Relaxed structures from a DFT study of a regular O atom near the interface of amorphous Al2O3 on bixbyite In2O3(001)

They can include metastable forms and reference structures, such as a clean host or a free molecule. Learned potentials proposed many of the starting structures, and made any amorphous part.

A reaction's end (Al44HIn48O138, charge +1), relaxed in r2SCAN:
231
Lattice="10.1571 0 0 0 10.1571 0 0 0 26.5713" pbc="T T T"
O 9.569 3.187 0.018
O 6.577 4.025 0.103
O 1.956 4.549 0.23
O 3.859 9.395 0.32
In 2.628 7.721 0.961
In 0.085 4.932 1.072
In 0.197 9.793 1.096
In 7.865 2.666 1.162
In 2.711 2.8 1.197
In 5.301 5.386 1.197
In 7.594 7.701 1.161
In 5.252 0.517 1.262
O 9.296 1.209 2.102
O 1.173 6.418 2.146
O 6.298 9.06 2.129
O 4.201 3.994 2.226
O 3.982 6.753 2.303
O 1.707 9.132 2.417
O 3.638 1.313 2.528
O 8.743 4.118 2.496
O 6.751 6.287 2.508
O 9.06 8.623 2.474
O 6.482 1.702 2.623
O 1.365 3.611 2.65
In 7.812 0.095 3.337
In 2.644 5.219 3.315
In 9.975 2.662 3.688
In 0.469 7.736 3.67
In 5.498 7.721 3.66
In 4.903 2.653 3.764
In 2.65 0.139 3.99
In 7.775 5.205 4.059
O 3.991 8.701 4.745
O 1.342 1.693 4.832
O 6.431 3.656 4.828
O 9.09 6.79 4.807
O 6.774 9.165 4.85
O 8.734 1.254 4.87
O 3.646 4.122 4.903
O 1.722 6.335 4.884
O 6.307 6.42 5.233
O 1.241 9.098 5.212
O 4.085 1.315 5.272
O 9.201 4.016 5.266
In 0.146 0.486 6.227
In 2.679 2.694 6.229
In 7.77 2.684 6.232
In 5.211 4.885 6.24
In 0.148 5.571 6.23
In 2.666 7.764 6.217
In 7.744 7.765 6.212
In 5.221 9.951 6.202
O 6.326 1.352 7.18
O 1.265 4.041 7.215
O 4.095 6.431 7.2
O 9.174 9.111 7.176
O 3.635 9.199 7.54
O 1.711 1.275 7.584
O 9.111 1.722 7.647
O 6.795 4.12 7.562
O 8.727 6.355 7.558
O 6.405 8.742 7.623
O 4.019 3.654 7.675
O 1.333 6.81 7.652
In 7.746 0.161 8.399
In 2.682 5.24 8.438
In 4.859 7.791 8.748
In 0.495 2.701 8.764
In 5.573 2.705 8.776
In 9.948 7.785 8.758
In 2.68 0.17 9.102
In 7.766 5.25 9.094
O 6.415 6.834 9.84
O 6.798 1.289 9.942
O 4.015 1.744 9.938
O 9.121 3.675 9.876
O 1.326 8.766 9.886
O 8.72 9.22 9.938
O 1.714 4.134 9.996
O 3.635 6.384 9.973
O 6.368 4.073 10.316
O 9.193 6.443 10.337
O 4.09 9.16 10.316
O 1.254 1.373 10.36
In 5.201 0.543 11.314
In 2.677 2.695 11.346
In 7.796 2.727 11.276
In 0.147 4.895 11.304
In 5.257 5.626 11.284
In 2.681 7.832 11.291
In 7.727 7.802 11.275
In 0.116 10.007 11.293
O 4.137 4.058 12.182
O 6.282 9.149 12.232
O 1.24 6.444 12.341
O 9.195 1.391 12.382
O 6.431 1.831 12.624
O 6.809 6.384 12.62
O 9.092 8.781 12.646
O 8.774 4.135 12.663
O 4.029 6.906 12.694
O 1.679 9.207 12.659
O 1.383 3.67 12.785
O 3.625 1.338 12.859
In 7.684 0.157 13.41
In 2.746 5.297 13.39
In 4.942 2.789 13.82
In 0.401 7.758 13.787
In 10.001 2.756 13.931
In 5.511 7.787 13.923
In 7.899 5.344 14.162
In 2.549 0.099 14.261
O 3.948 4.38 14.843
O 8.943 7.007 14.912
O 6.972 9.01 14.875
O 4.147 9.109 15.022
O 1.089 1.454 15.122
O 6.745 3.62 15.055
O 8.696 1.155 15.197
O 5.803 1.321 15.186
O 2.096 6.304 15.24
O 6.146 6.22 15.278
O 9.379 4.185 15.392
O 1.107 8.937 15.437
Al 7.275 2.051 15.765
Al 7.98 8.106 15.926
Al 4.768 0.239 16.065
Al 10.137 0.212 16.103
Al 5.974 4.758 16.196
Al 3.104 5.007 16.291
O 3.362 1.249 16.373
O 1.669 3.936 16.487
Al 1.711 7.401 16.62
Al 1.909 2.14 16.774
Al 0.108 4.827 16.756
O 9.117 9.089 16.918
O 4.641 4.105 17.17
O 0.2 6.551 17.262
O 7.02 7.669 17.345
O 7.44 4.911 17.363
O 7.363 2.118 17.537
O 5.659 10.025 17.512
O 0.601 1.131 17.56
O 3.077 6.308 17.558
O 1.436 8.607 17.969
Al 9.841 8.134 18.32
Al 8.023 3.546 18.386
O 9.795 4.014 18.391
Al 7.428 6.341 18.364
Al 5.869 8.488 18.449
O 2.416 2.819 18.579
Al 4.144 3.216 18.595
Al 6.581 0.89 18.681
O 4.202 8.263 18.973
Al 3.845 6.436 19.231
O 5.907 6.494 19.233
Al 0.733 0.722 19.287
Al 2.566 8.752 19.271
O 5.022 1.809 19.39
O 8.74 6.977 19.409
Al 1.083 3.615 19.483
O 6.829 9.446 19.568
O 9.744 9.514 19.633
O 6.901 3.904 19.687
O 4.194 4.602 19.686
O 2.444 0.276 19.783
O 7.726 1.455 20.034
O 2.19 7.241 20.068
O 0.302 2.188 20.235
Al 5.921 5.238 20.566
Al 4.016 0.842 20.695
O 1.828 4.73 20.68
Al 8.225 9.862 20.669
Al 6.501 2.55 20.902
O 4.333 6.292 21.245
Al 8.459 6.829 21.215
Al 1.483 6.375 21.409
Al 3.613 4.514 21.48
O 3.234 2.319 21.632
Al 9.304 2.287 21.643
O 5.565 1.187 21.748
O 7.23 5.706 21.67
O 5.397 3.905 21.758
O 7.832 8.404 21.793
O 3.741 9.452 21.762
O 9.955 6.178 21.925
O 9.15 0.549 22.045
O 7.77 2.988 22.078
H 4.049 2.478 22.155
Al 3.985 7.704 22.253
O 0.204 3.416 22.576
O 2.318 7.3 22.719
O 1.467 0.969 22.951
Al 1.849 2.838 23.004
Al 6.895 4.21 23.096
O 2.853 4.391 23.085
Al 2.918 10.154 23.171
Al 10.14 0.059 23.425
Al 9.914 4.998 23.369
Al 6.931 8.28 23.37
Al 5.747 1.136 23.512
O 5.208 7.751 23.525
O 0.091 8.544 23.933
O 6.905 9.995 24.013
O 4.092 0.911 24.093
O 6.136 2.716 24.145
O 8.398 4.669 24.128
O 6.088 5.381 24.142
O 7.948 7.338 24.424
O 0.869 5.837 24.471
Al 1.726 7.635 24.483
O 2.512 9.28 24.586
O 1.66 3.035 24.744
O 9.47 1.023 24.803
Al 4.847 6.345 24.924
Al 2.417 4.815 25.082
Al 7.47 5.753 25.28
O 3.127 6.73 25.29
Al 7.916 0.323 25.421
Al 9.437 7.744 25.4
Al 5.33 3.205 25.644
O 4.213 4.582 25.585
Al 3.204 0.406 25.747
Al 0.437 2.179 25.653
O 6.044 6.731 26.281
O 0.893 8.015 26.28
O 8.61 9.115 26.325
O 4.218 1.94 26.425
O 6.902 1.178 26.508
O 8.796 6.311 26.53
O 1.572 1.071 26.553

A reaction's end (Al44HIn48O138, charge +1), relaxed in r2SCAN:
231
Lattice="10.1571 0 0 0 10.1571 0 0 0 26.5713" pbc="T T T"
O 1.503 1.053 0.016
O 1.917 4.466 0.146
O 6.516 3.95 0.203
O 3.823 9.347 0.423
In 0.078 4.905 1.04
In 2.603 7.657 0.991
In 0.164 9.783 1.127
In 7.872 2.638 1.175
In 2.7 2.802 1.196
In 5.312 5.383 1.219
In 7.597 7.691 1.158
In 5.255 0.496 1.275
O 9.279 1.203 2.12
O 1.164 6.386 2.13
O 6.3 9.043 2.129
O 4.184 3.979 2.213
O 3.98 6.721 2.328
O 1.686 9.109 2.428
O 3.626 1.308 2.506
O 8.748 4.112 2.484
O 6.76 6.284 2.513
O 9.049 8.607 2.483
O 6.471 1.678 2.633
O 1.352 3.608 2.635
In 2.636 5.198 3.333
In 7.803 0.082 3.358
In 9.972 2.66 3.696
In 0.464 7.718 3.678
In 5.497 7.711 3.671
In 4.898 2.645 3.763
In 2.643 0.127 3.986
In 7.777 5.195 4.06
O 3.983 8.694 4.74
O 1.341 1.687 4.824
O 6.429 3.649 4.819
O 9.085 6.781 4.808
O 8.731 1.249 4.874
O 3.645 4.109 4.9
O 1.714 6.328 4.879
O 6.765 9.153 4.855
O 6.307 6.41 5.232
O 1.235 9.091 5.213
O 4.078 1.304 5.258
O 9.198 4.01 5.262
In 0.144 0.48 6.232
In 2.677 2.683 6.233
In 7.764 2.679 6.237
In 5.21 4.878 6.243
In 0.141 5.564 6.239
In 2.66 7.761 6.221
In 7.738 7.756 6.221
In 5.213 9.947 6.208
O 6.319 1.349 7.175
O 1.264 4.034 7.207
O 4.091 6.427 7.193
O 9.168 9.105 7.174
O 3.629 9.197 7.537
O 1.707 1.269 7.579
O 9.108 1.718 7.645
O 6.794 4.117 7.558
O 8.723 6.349 7.557
O 1.327 6.805 7.648
O 6.399 8.739 7.622
O 4.017 3.65 7.668
In 7.74 0.158 8.403
In 2.68 5.237 8.438
In 0.49 2.699 8.768
In 5.569 2.704 8.78
In 4.853 7.79 8.753
In 9.945 7.785 8.764
In 2.676 0.169 9.106
In 7.76 5.25 9.098
O 6.414 6.835 9.837
O 6.792 1.29 9.937
O 4.009 1.744 9.931
O 9.116 3.676 9.869
O 1.325 8.766 9.883
O 8.72 9.22 9.935
O 1.708 4.133 9.987
O 3.629 6.387 9.966
O 6.361 4.074 10.309
O 9.19 6.444 10.333
O 4.088 9.162 10.312
O 1.251 1.373 10.355
In 5.192 0.547 11.32
In 2.673 2.697 11.346
In 7.792 2.729 11.275
In 0.143 4.898 11.304
In 5.253 5.629 11.285
In 2.678 7.835 11.296
In 7.726 7.806 11.28
In 0.115 10.009 11.299
O 4.131 4.061 12.172
O 6.281 9.154 12.227
O 1.235 6.451 12.339
O 9.188 1.395 12.374
O 6.423 1.838 12.618
O 6.806 6.388 12.612
O 9.094 8.784 12.646
O 8.765 4.141 12.652
O 4.029 6.907 12.686
O 1.681 9.214 12.657
O 3.622 1.341 12.849
O 1.373 3.676 12.771
In 7.679 0.164 13.412
In 2.738 5.303 13.387
In 4.934 2.795 13.823
In 0.408 7.766 13.799
In 9.992 2.765 13.926
In 5.507 7.792 13.924
In 7.896 5.353 14.158
In 2.548 0.11 14.267
O 3.92 4.372 14.829
O 8.939 7.017 14.902
O 6.971 9.014 14.871
O 6.736 3.629 15.049
O 4.15 9.11 15.009
O 1.077 1.466 15.103
O 8.688 1.167 15.191
O 5.803 1.322 15.175
O 2.115 6.332 15.238
O 6.138 6.225 15.268
O 9.373 4.201 15.374
O 1.111 8.954 15.438
Al 7.268 2.062 15.76
Al 7.985 8.117 15.925
Al 4.769 0.239 16.055
Al 10.136 0.223 16.094
Al 5.992 4.774 16.203
O 3.351 1.251 16.32
Al 3.102 5.02 16.286
O 1.659 3.95 16.453
Al 1.723 7.4 16.641
Al 0.1 4.835 16.746
Al 1.907 2.155 16.752
O 9.123 9.099 16.91
O 4.641 4.135 17.153
O 0.195 6.561 17.247
O 7.03 7.678 17.342
O 7.452 4.921 17.351
O 0.606 1.139 17.543
O 7.341 2.139 17.529
O 5.643 10.033 17.512
O 3.052 6.296 17.581
O 1.442 8.607 17.984
Al 9.846 8.142 18.315
Al 8.023 3.554 18.387
O 9.794 4.015 18.37
Al 7.44 6.346 18.364
O 2.416 2.833 18.533
Al 5.867 8.484 18.452
Al 4.137 3.254 18.575
Al 6.554 0.912 18.675
O 4.196 8.259 18.95
O 5.931 6.522 19.229
Al 0.734 0.728 19.27
Al 3.818 6.444 19.276
Al 2.58 8.775 19.287
O 5.024 1.875 19.373
O 8.757 6.982 19.403
Al 1.085 3.612 19.464
O 6.831 9.472 19.551
O 9.738 9.527 19.619
O 6.925 3.966 19.694
O 4.195 4.605 19.701
O 2.434 0.297 19.782
O 7.737 1.503 20.008
O 2.203 7.27 20.108
O 0.277 2.192 20.205
O 1.808 4.73 20.644
Al 5.892 5.305 20.593
Al 8.22 9.873 20.63
Al 3.939 1.024 20.741
Al 6.479 2.602 20.856
O 4.377 6.357 21.205
Al 8.495 6.834 21.204
Al 1.558 6.342 21.443
O 3.088 2.43 21.529
Al 3.607 4.24 21.475
Al 9.248 2.29 21.581
O 5.586 1.209 21.668
O 7.255 5.726 21.686
O 5.425 3.94 21.767
O 7.845 8.411 21.772
O 3.758 9.503 21.774
O 9.996 6.201 21.93
O 9.101 0.558 22.023
O 7.725 2.96 22.102
Al 4.016 7.736 22.218
O 0.151 3.408 22.549
O 2.358 7.351 22.749
Al 1.819 2.825 22.845
O 1.427 0.922 22.904
Al 6.895 4.259 23.059
O 2.78 4.458 23.061
Al 2.859 10.134 23.132
Al 9.926 5.008 23.339
Al 6.928 8.3 23.33
Al 10.094 0.061 23.383
Al 5.878 1.216 23.374
O 5.215 7.773 23.526
O 4.095 1.06 23.923
O 0.143 8.571 23.942
O 6.895 10.026 23.982
H 3.827 1.98 24.069
O 8.405 4.709 24.107
O 6.103 5.408 24.143
O 6.126 2.735 24.171
O 7.964 7.405 24.409
O 0.879 5.832 24.468
Al 1.766 7.639 24.495
O 1.723 2.919 24.644
O 2.612 9.325 24.62
O 9.447 1.021 24.776
Al 4.848 6.345 24.92
Al 2.421 4.766 25.002
Al 7.498 5.829 25.219
O 3.143 6.733 25.327
Al 7.902 0.328 25.414
Al 9.463 7.775 25.392
O 4.208 4.538 25.541
Al 0.437 2.178 25.597
Al 5.341 3.178 25.686
Al 3.068 0.328 25.924
O 6.058 6.714 26.284
O 0.917 8.036 26.272
O 8.615 9.13 26.327
O 4.154 1.859 26.354
O 6.875 1.164 26.508
O 9.553 3.166 26.549
O 8.807 6.33 26.503

A reaction's end (Al44HIn48O138, charge +1), relaxed in r2SCAN:
231
Lattice="10.1571 0 0 0 10.1571 0 0 0 26.5713" pbc="T T T"
O 9.567 3.192 0.03
O 6.57 4.016 0.126
O 1.969 4.575 0.261
O 3.859 9.398 0.326
In 2.627 7.723 0.967
In 0.083 4.938 1.08
In 0.193 9.794 1.103
In 7.862 2.666 1.173
In 2.713 2.804 1.204
In 5.301 5.388 1.197
In 7.592 7.706 1.158
In 5.252 0.519 1.266
O 9.295 1.211 2.109
O 6.298 9.062 2.13
O 4.202 3.997 2.233
O 1.168 6.423 2.155
O 3.982 6.754 2.304
O 1.705 9.133 2.421
O 3.637 1.315 2.532
O 8.744 4.122 2.502
O 6.752 6.291 2.508
O 9.058 8.624 2.474
O 6.481 1.7 2.631
O 1.364 3.611 2.657
In 7.81 0.094 3.34
In 2.643 5.221 3.316
In 9.974 2.663 3.693
In 0.467 7.739 3.676
In 5.497 7.722 3.66
In 4.902 2.654 3.768
In 2.65 0.139 3.992
In 7.773 5.207 4.061
O 3.991 8.701 4.746
O 1.341 1.692 4.836
O 6.43 3.658 4.83
O 9.088 6.791 4.809
O 8.733 1.254 4.873
O 3.644 4.123 4.907
O 1.722 6.335 4.887
O 6.773 9.164 4.852
O 6.305 6.421 5.234
O 1.241 9.098 5.215
O 4.083 1.315 5.275
O 9.199 4.017 5.269
In 0.145 0.486 6.229
In 2.677 2.694 6.23
In 7.769 2.683 6.234
In 5.21 4.884 6.241
In 0.147 5.571 6.231
In 2.666 7.764 6.218
In 7.742 7.764 6.214
In 5.22 9.951 6.203
O 6.325 1.352 7.18
O 1.264 4.04 7.215
O 4.095 6.43 7.201
O 9.173 9.109 7.177
O 3.635 9.198 7.541
O 1.71 1.274 7.586
O 9.109 1.721 7.649
O 6.794 4.119 7.563
O 8.726 6.355 7.559
O 6.404 8.742 7.625
O 4.017 3.654 7.676
O 1.333 6.809 7.654
In 7.745 0.16 8.399
In 2.681 5.239 8.437
In 4.858 7.79 8.749
In 0.494 2.7 8.765
In 5.572 2.704 8.775
In 9.947 7.784 8.758
In 2.679 0.168 9.102
In 7.765 5.248 9.093
O 6.415 6.831 9.839
O 6.796 1.286 9.941
O 4.014 1.741 9.936
O 9.12 3.674 9.873
O 1.325 8.763 9.886
O 8.719 9.218 9.938
O 1.714 4.132 9.995
O 3.633 6.382 9.972
O 6.367 4.07 10.315
O 9.193 6.442 10.337
O 4.088 9.158 10.316
O 1.254 1.371 10.361
In 5.2 0.541 11.312
In 2.677 2.692 11.344
In 7.795 2.723 11.272
In 0.147 4.893 11.301
In 5.255 5.623 11.281
In 2.68 7.828 11.291
In 7.726 7.8 11.273
In 0.116 10.003 11.293
O 4.137 4.054 12.181
O 6.281 9.145 12.23
O 1.239 6.441 12.343
O 9.193 1.386 12.378
O 6.431 1.827 12.622
O 6.807 6.381 12.616
O 9.092 8.777 12.646
O 8.773 4.131 12.655
O 4.027 6.902 12.693
O 1.678 9.203 12.659
O 1.383 3.667 12.782
O 3.625 1.333 12.857
In 7.681 0.151 13.409
In 2.745 5.294 13.389
In 4.941 2.785 13.818
In 0.401 7.755 13.789
In 10 2.749 13.92
In 5.511 7.784 13.921
In 7.896 5.34 14.153
In 2.553 0.092 14.257
O 3.943 4.375 14.84
O 8.944 6.997 14.912
O 6.974 9.003 14.874
O 6.743 3.616 15.049
O 4.149 9.103 15.02
O 1.091 1.449 15.111
O 8.697 1.15 15.191
O 5.803 1.315 15.181
O 2.102 6.303 15.245
O 6.147 6.219 15.274
O 9.375 4.179 15.376
O 1.111 8.933 15.437
Al 7.275 2.047 15.757
Al 7.979 8.097 15.927
Al 4.773 0.231 16.065
Al 10.136 0.205 16.092
Al 5.978 4.757 16.192
Al 3.106 5.003 16.292
O 3.365 1.243 16.368
O 1.663 3.934 16.475
Al 1.718 7.394 16.628
Al 0.103 4.829 16.732
Al 1.909 2.136 16.756
O 9.12 9.082 16.913
O 4.646 4.1 17.161
O 0.202 6.546 17.259
O 7.442 4.909 17.354
O 7.029 7.66 17.352
O 0.599 1.129 17.545
O 7.364 2.113 17.529
O 5.669 10.013 17.508
O 3.073 6.292 17.571
O 1.438 8.6 17.977
Al 9.84 8.123 18.318
Al 8.015 3.542 18.375
O 9.786 4.007 18.368
Al 7.431 6.329 18.373
Al 5.874 8.478 18.454
O 2.417 2.819 18.555
Al 4.153 3.2 18.58
Al 6.588 0.884 18.677
O 4.209 8.248 18.974
O 5.911 6.484 19.236
Al 0.738 0.697 19.259
Al 3.846 6.414 19.254
Al 2.577 8.742 19.278
O 5.037 1.797 19.371
Al 1.075 3.646 19.428
O 8.748 6.968 19.412
O 6.83 9.446 19.572
O 9.741 9.51 19.622
O 6.919 3.91 19.688
O 4.203 4.569 19.685
O 2.449 0.267 19.779
O 7.746 1.457 20.029
O 2.202 7.234 20.079
O 0.37 2.185 20.236
Al 5.919 5.239 20.581
Al 4.076 0.851 20.716
O 1.822 4.713 20.654
Al 8.235 9.862 20.666
H 2.248 2.171 20.881
Al 6.521 2.558 20.906
O 4.34 6.263 21.238
Al 8.476 6.824 21.224
O 3.06 2.329 21.404
Al 1.515 6.342 21.413
Al 3.64 4.363 21.48
Al 9.336 2.289 21.647
O 5.574 1.192 21.736
O 7.24 5.708 21.676
O 5.427 3.886 21.753
O 7.849 8.407 21.792
O 3.759 9.447 21.762
O 9.976 6.164 21.928
O 9.186 0.549 22.034
O 7.801 2.988 22.079
Al 3.999 7.679 22.238
O 0.238 3.396 22.601
O 2.336 7.286 22.724
O 1.5 0.973 22.972
Al 1.882 2.828 23.078
Al 6.907 4.208 23.096
O 2.883 4.339 23.086
Al 2.94 10.132 23.178
Al 0 0.062 23.429
Al 9.934 4.989 23.371
Al 6.931 8.299 23.364
Al 5.724 1.172 23.497
O 5.214 7.747 23.519
O 0.107 8.546 23.932
O 6.89 10.017 24
O 4.077 0.934 24.09
O 8.413 4.68 24.127
O 6.099 5.381 24.145
O 6.16 2.724 24.158
O 7.953 7.36 24.419
O 0.896 5.823 24.469
Al 1.739 7.626 24.484
O 2.527 9.27 24.595
O 9.471 1.028 24.798
O 1.667 3.043 24.8
Al 4.858 6.347 24.922
Al 2.429 4.825 25.115
Al 7.483 5.774 25.266
O 3.139 6.728 25.298
Al 7.905 0.336 25.41
Al 9.441 7.764 25.402
O 4.223 4.584 25.594
Al 0.429 2.175 25.673
Al 5.338 3.203 25.651
Al 3.202 0.409 25.752
O 6.054 6.734 26.28
O 0.897 8.013 26.28
O 8.61 9.13 26.32
O 4.215 1.941 26.428
O 6.901 1.181 26.513
O 8.802 6.322 26.523
O 1.566 1.062 26.561

A reaction's end (Al44HIn48O138, charge +1), relaxed in r2SCAN:
231
Lattice="10.1571 0 0 0 10.1571 0 0 0 26.5713" pbc="T T T"
O 1.59 1.161 -0.002
O 6.534 4.065 0.078
O 1.907 4.446 0.198
O 3.864 9.447 0.317
In 2.652 7.762 0.961
In 7.876 2.69 1.113
In 0.078 4.935 1.073
In 0.198 9.821 1.079
In 5.279 0.551 1.237
In 2.701 2.777 1.239
In 5.328 5.424 1.247
In 7.591 7.738 1.162
O 9.303 1.238 2.083
O 1.198 6.421 2.123
O 6.298 9.089 2.128
O 4.197 4.016 2.211
O 3.994 6.782 2.325
O 1.712 9.157 2.404
O 3.66 1.321 2.533
O 8.737 4.126 2.468
O 6.775 6.321 2.521
O 9.067 8.65 2.468
O 6.495 1.736 2.597
O 1.36 3.636 2.662
In 7.816 0.121 3.327
In 2.652 5.238 3.322
In 9.975 2.67 3.684
In 0.478 7.748 3.653
In 5.51 7.75 3.675
In 4.917 2.668 3.761
In 2.66 0.148 3.993
In 7.788 5.218 4.06
O 1.35 1.703 4.824
O 6.443 3.671 4.819
O 9.101 6.804 4.796
O 3.996 8.719 4.752
O 6.784 9.185 4.847
O 8.741 1.268 4.861
O 3.658 4.133 4.895
O 1.726 6.354 4.876
O 6.318 6.434 5.233
O 1.246 9.107 5.201
O 4.096 1.33 5.269
O 9.209 4.029 5.252
In 0.155 0.495 6.224
In 2.687 2.703 6.226
In 7.778 2.695 6.232
In 5.221 4.897 6.241
In 0.155 5.583 6.227
In 2.67 7.777 6.219
In 7.755 7.778 6.21
In 5.228 9.965 6.21
O 6.338 1.363 7.177
O 1.271 4.048 7.205
O 4.1 6.441 7.194
O 9.185 9.119 7.173
O 3.642 9.208 7.541
O 1.72 1.28 7.579
O 9.12 1.729 7.638
O 6.803 4.128 7.555
O 8.734 6.362 7.55
O 1.339 6.818 7.647
O 6.413 8.751 7.62
O 4.027 3.663 7.667
In 7.757 0.167 8.402
In 2.688 5.246 8.436
In 0.504 2.704 8.764
In 5.578 2.709 8.775
In 4.868 7.796 8.751
In 9.955 7.79 8.762
In 2.684 0.172 9.105
In 7.774 5.254 9.092
O 6.425 6.836 9.837
O 6.802 1.29 9.937
O 4.021 1.743 9.93
O 9.126 3.675 9.867
O 1.335 8.765 9.89
O 8.73 9.222 9.939
O 1.721 4.133 9.987
O 3.641 6.388 9.966
O 6.375 4.073 10.306
O 9.203 6.443 10.331
O 4.096 9.16 10.315
O 1.259 1.371 10.358
In 5.206 0.542 11.317
In 2.685 2.692 11.345
In 7.8 2.724 11.273
In 0.154 4.893 11.302
In 5.263 5.622 11.28
In 2.688 7.83 11.297
In 7.74 7.8 11.28
In 0.128 10.002 11.306
O 4.145 4.051 12.173
O 6.293 9.145 12.228
O 1.245 6.443 12.344
O 9.194 1.384 12.378
O 6.436 1.827 12.621
O 8.775 4.131 12.647
O 6.817 6.377 12.612
O 4.038 6.896 12.685
O 9.108 8.773 12.656
O 1.69 9.199 12.672
O 3.634 1.328 12.85
O 1.384 3.667 12.771
In 7.686 0.149 13.417
In 2.748 5.293 13.386
In 4.945 2.776 13.826
In 0.422 7.749 13.814
In 10.002 2.748 13.917
In 5.523 7.771 13.92
In 7.904 5.334 14.156
In 2.571 0.089 14.272
O 3.933 4.362 14.826
O 8.947 6.997 14.907
O 6.98 8.995 14.878
O 4.165 9.074 15.01
O 1.079 1.437 15.091
O 6.749 3.598 15.059
O 8.693 1.138 15.202
O 5.81 1.292 15.181
O 6.153 6.203 15.27
O 2.114 6.307 15.251
O 9.383 4.184 15.361
O 1.136 8.924 15.471
Al 7.27 2.027 15.776
Al 7.988 8.091 15.933
Al 4.786 0.197 16.06
Al 10.136 0.187 16.082
Al 5.993 4.747 16.199
O 3.358 1.208 16.298
Al 3.104 4.993 16.284
O 1.667 3.916 16.457
Al 1.916 2.114 16.733
Al 0.107 4.809 16.735
Al 1.733 7.38 16.668
O 9.137 9.063 16.916
O 4.645 4.081 17.135
O 0.2 6.53 17.255
O 7.444 4.9 17.358
O 7.037 7.662 17.357
O 0.609 1.099 17.522
O 5.637 9.996 17.534
O 7.334 2.094 17.552
O 3.058 6.267 17.584
O 1.448 8.553 18.067
O 9.784 3.952 18.332
Al 9.842 8.097 18.332
Al 8.013 3.527 18.378
Al 7.455 6.327 18.371
O 2.427 2.745 18.509
Al 5.853 8.442 18.48
Al 4.142 3.191 18.552
Al 6.544 0.868 18.71
O 4.176 8.225 18.98
Al 0.699 0.668 19.23
O 5.946 6.503 19.238
Al 3.806 6.402 19.276
O 5.005 1.822 19.407
Al 1.075 3.545 19.403
O 8.773 6.942 19.422
Al 2.564 8.718 19.407
O 4.223 4.566 19.645
O 6.808 9.428 19.589
O 9.705 9.493 19.62
O 6.936 3.914 19.703
O 2.353 0.256 19.906
O 7.718 1.446 20.062
O 0.275 2.132 20.197
O 2.256 7.199 20.233
O 1.802 4.675 20.51
Al 5.951 5.274 20.588
Al 8.208 9.83 20.663
Al 3.971 1.012 20.813
Al 6.487 2.567 20.913
O 4.404 6.273 21.207
Al 8.553 6.795 21.237
Al 3.656 4.266 21.371
Al 9.245 2.263 21.582
O 3.089 2.453 21.588
Al 1.666 6.172 21.594
H 1.456 0.666 21.695
O 7.291 5.698 21.692
O 3.826 9.45 21.732
O 5.557 1.221 21.754
O 5.43 3.926 21.756
O 7.879 8.372 21.808
O 9.154 0.525 22.032
O 10.046 6.137 21.975
O 7.755 2.972 22.106
Al 4.038 7.681 22.174
O 0.165 3.371 22.552
O 1.499 0.623 22.671
Al 1.894 3.067 22.814
O 2.634 4.742 22.812
O 2.395 7.434 22.823
Al 6.888 4.226 23.09
Al 3.026 9.942 23.219
Al 9.893 4.978 23.384
Al 6.935 8.281 23.368
Al 10.088 10.098 23.401
Al 5.738 1.164 23.498
O 5.195 7.771 23.524
O 0.048 8.458 23.944
O 6.936 10.018 23.983
O 4.126 0.795 24.122
O 6.079 5.403 24.139
O 6.119 2.734 24.151
O 8.384 4.668 24.153
O 0.859 5.813 24.518
O 7.907 7.343 24.465
Al 1.705 7.675 24.546
O 1.759 2.997 24.569
O 2.342 9.399 24.688
O 9.554 0.998 24.76
Al 4.821 6.371 24.906
Al 2.367 4.867 25.122
Al 7.436 5.745 25.299
Al 7.947 0.349 25.388
O 4.137 4.598 25.412
O 3.108 6.799 25.396
Al 9.403 7.727 25.43
Al 0.499 2.231 25.578
Al 5.283 3.261 25.603
Al 3.202 0.475 25.76
O 6 6.736 26.293
O 0.854 8.015 26.314
O 8.607 9.139 26.317
O 4.221 1.99 26.415
O 6.939 1.194 26.488
O 9.575 3.205 26.509
O 8.767 6.309 26.554
